Relaxed surfaces of CaIr2B2 (Fddd)

Miller indices refer to the conventional cell with roughly a = 5.9 Å, b = 9.3 Å, c = 10.7 Å. A slab's termination, or an adsorbate's site, needn't be the most stable one. Unless it was free, the lattice is the bulk crystal's, which may come from another functional.

A (111) slab (12 B, 6 Ca and 12 Ir atoms), relaxed in r2SCAN+rVV10:
30
Lattice="5.4831 0 0 -1.6033 5.8731 0 0 0 27.4391" pbc="T T F"
Ca 4.119 1.452 7.537
B 2.753 3.887 7.975
Ir 1.371 2.468 8.17
B 1.678 0.618 8.875
Ir -1.312 4.825 9.088
Ir 1.406 4.977 9.198
B -0.002 3.301 9.494
Ir 0.211 1.419 10.369
B 2.802 5.626 10.558
Ca 2.962 2.607 10.85
Ca 0.224 4.973 12.001
B 0.467 1.882 12.352
Ir 4.581 0.236 12.574
B 3.23 4.281 13.473
Ir 1.84 2.646 13.69
Ir 4.573 2.746 13.749
B 3.183 1.11 13.966
Ir 1.832 5.155 14.865
B 0.463 3.509 15.088
Ca 0.706 0.418 15.439
Ca 3.451 2.784 16.589
B 2.008 5.638 16.881
Ir 0.719 3.973 17.07
B 0.932 2.09 17.945
Ir 5.008 0.414 18.241
Ir 2.242 0.566 18.351
B -0.748 4.773 18.564
Ir -0.441 2.924 19.269
B 3.66 1.504 19.464
Ca 2.294 3.939 19.902

A (110) slab (20 B, 10 Ca and 20 Ir atoms), relaxed in r2SCAN+rVV10:
50
Lattice="5.4831 0 0 0 10.6343 0 0 0 26.7735" pbc="T T F"
B 1.63 1.405 7.678
B 4.372 9.229 7.678
Ir 3.026 0.105 8.347
Ca 3.026 3.798 8.27
Ca 0.284 6.836 8.27
Ir 0.285 10.529 8.347
Ir 0.274 2.636 8.482
Ir 3.016 7.998 8.482
B 4.393 1.284 9.305
B 1.651 9.35 9.305
B 0.545 3.994 9.932
B 3.286 6.64 9.932
Ca 1.827 1.33 10.841
Ir 1.899 5.259 10.833
Ir 4.641 5.375 10.833
Ca 4.568 9.304 10.841
Ir 4.57 2.607 10.919
Ir 1.828 8.027 10.919
B 3.233 4.013 11.775
B 0.492 6.622 11.775
B 4.833 1.337 12.503
B 2.091 9.297 12.503
Ir 0.698 0.046 13.387
Ir 3.439 2.735 13.387
Ca 0.698 4.032 13.387
Ca 3.439 6.603 13.387
Ir 0.698 7.899 13.387
Ir 3.439 10.589 13.387
B 2.045 1.337 14.27
B 4.787 9.297 14.27
B 3.645 4.013 14.999
B 0.904 6.622 14.999
Ca 5.052 1.33 15.933
Ir 2.309 2.607 15.854
Ir 4.979 5.259 15.941
Ir 2.237 5.375 15.941
Ir 5.05 8.027 15.854
Ca 2.31 9.304 15.933
B 0.85 3.994 16.841
B 3.592 6.64 16.841
B 2.485 1.284 17.469
B 5.227 9.35 17.469
Ir 1.121 2.636 18.291
Ir 3.863 7.998 18.291
Ir 3.852 0.105 18.426
Ir 1.11 10.529 18.426
Ca 3.853 3.798 18.503
Ca 1.111 6.836 18.503
B 5.248 1.405 19.096
B 2.507 9.229 19.096

A (101) slab (16 B, 8 Ca and 16 Ir atoms), relaxed in r2SCAN+rVV10:
40
Lattice="6.088 0 0 0 9.2245 0 0 0 24.1366" pbc="T T F"
Ir 4.997 1.046 7.595
Ir 1.953 8.179 7.595
B 3.138 0.569 8.197
Ca 3.221 3.375 8.217
Ca 0.177 5.85 8.217
B 0.094 8.656 8.197
B 5.926 2.642 8.317
B 2.882 6.582 8.317
Ir 1.302 1.223 8.867
Ir 4.346 8.002 8.867
Ir 0.448 3.496 10.089
Ir 3.492 5.729 10.089
Ca 4.735 1.142 10.7
Ca 1.691 8.082 10.7
B 1.693 1.833 10.766
B 4.717 4.088 10.813
B 1.673 5.136 10.813
B 4.737 7.392 10.766
Ir 2.867 3.463 11.457
Ir 5.911 5.762 11.457
Ir 2.089 1.15 12.679
Ir 5.133 8.075 12.679
B 0.239 0.524 13.323
B 3.283 8.7 13.323
B 3.263 2.779 13.371
Ca 0.221 3.47 13.437
Ca 3.265 5.754 13.437
B 0.219 6.445 13.371
Ir 4.508 1.116 14.048
Ir 1.464 8.108 14.048
Ir 3.654 3.389 15.27
Ir 0.61 5.835 15.27
B 5.118 1.97 15.819
B 2.074 7.255 15.819
Ca 1.735 1.238 15.92
B 1.818 4.044 15.94
B 4.862 5.181 15.94
Ca 4.779 7.987 15.92
Ir 6.047 3.567 16.541
Ir 3.003 5.658 16.541

A (011) slab (12 B, 6 Ca and 12 Ir atoms), relaxed in r2SCAN+rVV10:
30
Lattice="5.93 0 0 0 7.0388 0 0 0 25.4724" pbc="T T F"
Ca 5.218 0.553 7.772
Ir 0.713 4.904 8.519
Ir 2.139 1.349 8.592
B 0.703 2.779 8.753
B 2.08 6.345 8.832
B 5.127 5.347 9.716
B 3.687 1.817 9.771
Ir 5.126 3.222 10.048
Ir 3.684 6.732 10.106
Ca 2.204 4.228 10.892
Ca 0.718 0.778 11.048
Ir 3.707 1.791 11.912
Ir 5.175 5.305 11.909
B 5.231 3.186 12.181
B 3.704 6.693 12.244
B 2.226 2.335 13.229
B 0.699 5.842 13.292
Ir 2.223 0.198 13.56
Ir 0.755 3.723 13.564
Ca 5.212 1.211 14.424
Ca 3.726 4.8 14.58
Ir 2.246 2.295 15.366
Ir 0.803 5.806 15.424
B 2.243 0.172 15.701
B 0.803 3.68 15.756
B 3.85 2.682 16.64
B 5.227 6.248 16.719
Ir 3.791 0.639 16.881
Ir 5.217 4.124 16.953
Ca 0.712 1.436 17.701
